Relaxed crystal structures

AgTaS2 (P63mc), relaxed in r2SCAN:
{"group": "P6_3mc", "cell": {"a": 3.342, "c": 14.96}, "sites": [["Ta", "2b", "1/3", "2/3", 0.25], ["Ag", "2b", "1/3", "2/3", 0.4848], ["S", "2b", "1/3", "2/3", 0.6473], ["S", "2b", "1/3", "2/3", 0.8553]]}

AgPaS3 (Cmcm), relaxed in r2SCAN:
{"group": "Cmcm", "cell": {"a": 3.835, "b": 13.03, "c": 8.581}, "sites": [["Ag", "4a", 0, 0, 0], ["Pa", "4c", 0, 0.7464, 0.25], ["S", "4c", 0, 0.1004, 0.25], ["S", "8f", 0, 0.341, 0.0687]]}

CaLu2Ag2S5 (C2/m), relaxed in r2SCAN:
{"group": "I2/m", "cell": {"a": 8.817, "b": 5.417, "c": 8.854, "beta": 90.47}, "sites": [["Ca", "2a", 0, 0, 0], ["Ag", "4i", 0.4, 0, 0.2054], ["Lu", "4i", 0.1982, 0, 0.5905], ["S", "2b", 0, 0.5, 0], ["S", "4i", 0.288, 0, 0.8848], ["S", "4i", 0.0896, 0, 0.3143]]}

Lu2Ag2CdS5 (C2/m), relaxed in r2SCAN:
{"group": "I2/m", "cell": {"a": 8.806, "b": 5.37, "c": 8.74, "beta": 88.82}, "sites": [["Cd", "2a", 0, 0, 0], ["Ag", "4i", 0.4003, 0, 0.2003], ["Lu", "4i", 0.1996, 0, 0.5861], ["S", "2b", 0, 0.5, 0], ["S", "4i", 0.2795, 0, 0.8878], ["S", "4i", 0.0891, 0, 0.3102]]}

Ag2HfS3 (C2/c), relaxed in r2SCAN:
{"group": "C2/c", "cell": {"a": 7.084, "b": 11.343, "c": 6.482, "beta": 113.6}, "sites": [["Hf", "4e", 0, 0.0884, 0.25], ["Ag", "4e", 0, 0.415, 0.25], ["Ag", "4e", 0, 0.7539, 0.25], ["S", "4d", 0.25, 0.25, 0.5], ["S", "8f", 0.2818, 0.5713, 0.477]]}

CaLu2Ag2S5 (Cm), relaxed in r2SCAN:
{"group": "Im", "cell": {"a": 8.622, "b": 5.381, "c": 9.216, "beta": 90.22}, "sites": [["Ca", "2a", 0, 0, 0], ["Ag", "2a", 0.5781, 0, 0.76], ["Ag", "2a", 0.1949, 0, 0.5724], ["Lu", "2a", 0.8296, 0, 0.3971], ["Lu", "2a", 0.4179, 0, 0.2009], ["S", "2a", 0.3221, 0, 0.927], ["S", "2a", 0.9046, 0, 0.6908], ["S", "2a", 0.524, 0, 0.4702], ["S", "2a", 0.1152, 0, 0.2905], ["S", "2a", 0.7161, 0, 0.1298]]}

AgTaS3 (Pmn21), relaxed in r2SCAN:
{"group": "Pmn2_1", "cell": {"a": 3.367, "b": 7.046, "c": 7.774}, "sites": [["Ag", "2a", 0, 0.5066, 0.955], ["Ta", "2a", 0, 0.0284, 0.725], ["S", "2a", 0, 0.7013, 0.2276], ["S", "2a", 0, 0.1478, 0.0451], ["S", "2a", 0, 0.1568, 0.4033]]}

CaLu2Ag2S5 (Cm), relaxed in r2SCAN:
{"group": "Cm", "cell": {"a": 13.257, "b": 3.932, "c": 9.809, "beta": 123.19}, "sites": [["Ca", "2a", 0, 0, 0], ["Lu", "2a", 0.811, 0, 0.1996], ["Ag", "2a", 0.5952, 0, 0.4149], ["Lu", "2a", 0.404, 0, 0.6014], ["Ag", "2a", 0.2055, 0, 0.8107], ["S", "2a", 0.9969, 0, 0.5116], ["S", "2a", 0.8057, 0, 0.6787], ["S", "2a", 0.6018, 0, 0.9061], ["S", "2a", 0.4084, 0, 0.113], ["S", "2a", 0.2235, 0, 0.2885]]}

CaLu2Ag2S5 (R3m), relaxed in r2SCAN:
{"group": "R3m", "cell": {"a": 3.964, "c": 49.779}, "sites": [["Ca", "3a", 0, 0, 0.0925], ["Lu", "3a", 0, 0, 0.3559], ["Lu", "3a", 0, 0, 0.2226], ["Ag", "3a", 0, 0, 0.8131], ["Ag", "3a", 0, 0, 0.9465], ["S", "3a", 0, 0, -0.0037], ["S", "3a", 0, 0, 0.7208], ["S", "3a", 0, 0, 0.4544], ["S", "3a", 0, 0, 0.8629], ["S", "3a", 0, 0, 0.5871]]}
